Crystal record: La2RuRh3Si2P2 (C2)

La2RuRh3Si2P2 was derived from SrRu2SiP (I4mm; itself a constructed crystal) by replacing Sr by La, then replacing 75% of the Ru by Rh in an ordered pattern.

Method
We optimised the atoms and lattice with plane-wave r2SCAN in VASP, keeping the symmetry. For comparison we relaxed it with the machine-learned potential MACE-MPA-0 and SOGGA (VASP).

Computing times, on virtual CPUs of a shared Intel Xeon server
Method | k-points | One run
r2SCAN (VASP) | 7×7×6 | not given
r2SCAN (GPAW) | 7×7×6 | 9.1 min on 8 CPUs
SOGGA (VASP) | 7×7×6 | not given
MACE-MPA-0 | n/a | under 1 s on 1 CPU
PBEsol+DMFT (w2dynamics) | 6×6×6 | not given
One run is the wall time to compute the 10-atom cell from scratch, at fixed geometry with those k-points, plus any analysis of its bands, orbitals and charges, which differs between methods. DMFT's k-points and times are for primitive cells, which can have fewer atoms, and one run covers its bands and all the iterations of its loop.

The formation energy's elemental references include orthorhombic P. SOGGA is a GGA for solids, which keeps the gradient expansion to second order. The density of states is a broadened average over interpolated bands, and can be 20% or more from the value at the Fermi level itself.

Structure
data_La2RuRh3Si2P2
_symmetry_space_group_name_H-M 'C2'
_symmetry_Int_Tables_number 5
_cell_length_a 5.796
_cell_length_b 10.166
_cell_length_c 5.798
_cell_angle_alpha 90
_cell_angle_beta 90.05
_cell_angle_gamma 90
loop_
_atom_site_label
_atom_site_fract_x
_atom_site_fract_y
_atom_site_fract_z
Si1 0.2531 0.3813 0.7449
P1 0.2462 0.1295 0.7456
La1 0.2507 0.2506 0.2483
Rh1 0 0.0026 0
Rh2 0 0.5036 0.5
Rh3 0 0.5028 0
Ru1 0 0.0067 0.5

Properties
Method | Formation energy (eV/atom) | Volume per atom (Å³) | Bulk modulus (GPa) | Density of states within 0.4 eV of E_F (states/eV per atom)
r2SCAN | −1.155 | 17.08 | n/a | 0.51
MACE-MPA-0 | −1.095 | 17.21 | 122 | n/a
SOGGA | −1.157 | 16.43 | n/a | 0.51

It has no band gap in r2SCAN. Dynamical mean-field theory (PBEsol+DMFT in w2dynamics; U = 4.5 eV and J = 0.67 eV on Rh d; U = 4.7 eV and J = 0.62 eV on Ru d; a static U of 2 eV on P p; no 4f states) describes the paramagnet at 600 K. Such results depend on U and J, and some true Mott insulators stay metals. The paramagnet is a Fermi liquid. It has a mass enhancement of 1.1 and no large unscreened d moment.

Stability
At 0 K, MACE-MPA-0 finds no imaginary vibration in a supercell of 80 atoms.